Relaxed surfaces of Pt3Sb4Se2 (P31m)

Miller indices refer to the conventional cell with roughly a = 6.7 Å, c = 5.2 Å. A slab's termination, or an adsorbate's site, needn't be the most stable one. Unless it was free, the lattice is the bulk crystal's, which may come from another functional.

A (0001) slab (6 Pt, 8 Sb and 4 Se atoms), relaxed in r2SCAN+rVV10 with the first 9 atoms held:
18
Lattice="6.7672 0 0 -3.3836 5.8606 0 0 0 22.1906" pbc="T T F"
Sb 4.588 0 5.89
Sb 1.09 1.888 5.89
Sb -2.294 3.973 5.89
Pt 2.289 0 7.302
Pt -1.145 1.983 7.302
Pt 2.239 3.878 7.302
Se 3.384 1.954 8.578
Se 0 3.907 8.578
Sb 0 0 8.714
Sb 4.625 0 11.008
Sb 1.071 1.855 11.008
Sb -2.312 4.005 11.008
Pt 2.302 0 12.408
Pt -1.151 1.994 12.408
Pt 2.233 3.867 12.408
Sb 0 0 13.719
Se 3.384 1.954 13.669
Se 0 3.907 13.669

A (0001) slab (6 Pt, 8 Sb and 4 Se atoms), relaxed in r2SCAN+rVV10 with the first 9 atoms held:
18
Lattice="6.7672 0 0 -3.3836 5.8606 0 0 0 22.1906" pbc="T T F"
Sb 0 0 5.996
Se 3.384 1.954 6.055
Se 0 3.907 6.055
Pt 2.294 0 7.315
Pt -1.147 1.986 7.315
Pt 2.237 3.874 7.315
Sb 4.595 0 8.714
Sb 1.086 1.881 8.714
Sb -2.298 3.98 8.714
Sb 0 0 10.939
Se 3.384 1.954 11.211
Se 0 3.907 11.211
Pt 2.265 0 12.447
Pt -1.132 1.961 12.447
Pt 2.251 3.899 12.447
Sb 4.572 0 13.851
Sb 1.098 1.901 13.851
Sb -2.286 3.96 13.851

A (0001) slab with CO added as an adsorbate (1 C, 1 O, 6 Pt, 8 Sb and 4 Se atoms), relaxed in r2SCAN+rVV10 with the first 9 atoms held:
20
Lattice="6.7672 0 0 -3.3836 5.8606 0 0 0 22.1906" pbc="T T F"
Sb 4.588 0 5.89
Sb 1.09 1.888 5.89
Sb -2.294 3.973 5.89
Pt 2.289 0 7.302
Pt -1.145 1.983 7.302
Pt 2.239 3.878 7.302
Se 3.384 1.954 8.578
Se 0 3.907 8.578
Sb 0 0 8.714
Sb 1.072 1.854 10.997
Sb -2.314 4.01 10.999
Sb 1.244 5.86 10.997
Pt 2.306 0.002 12.407
Pt -1.152 1.998 12.403
Pt 2.231 3.866 12.408
Sb -0.002 0.005 13.697
Se 3.385 1.953 13.658
Se 0.002 3.907 13.658
C 5.34 2.47 16.413
O 4.829 3.355 16.89

A (0001) slab with CO added as an adsorbate (1 C, 1 O, 6 Pt, 8 Sb and 4 Se atoms), relaxed in r2SCAN+rVV10 with the first 9 atoms held:
20
Lattice="6.7672 0 0 -3.3836 5.8606 0 0 0 22.1906" pbc="T T F"
Sb 0 0 5.996
Se 3.384 1.954 6.055
Se 0 3.907 6.055
Pt 2.294 0 7.315
Pt -1.147 1.986 7.315
Pt 2.237 3.874 7.315
Sb 4.595 0 8.714
Sb 1.086 1.881 8.714
Sb -2.298 3.98 8.714
Sb 0.002 0.002 10.943
Se 3.385 1.957 11.211
Se 0.003 3.909 11.211
Pt 2.256 0.002 12.476
Pt -1.125 1.954 12.476
Pt 2.259 3.912 12.479
Sb 4.585 0.004 13.857
Sb 1.094 1.894 13.857
Sb -2.288 3.972 13.858
C 0 0.005 15.617
O 3.38 5.86 16.76
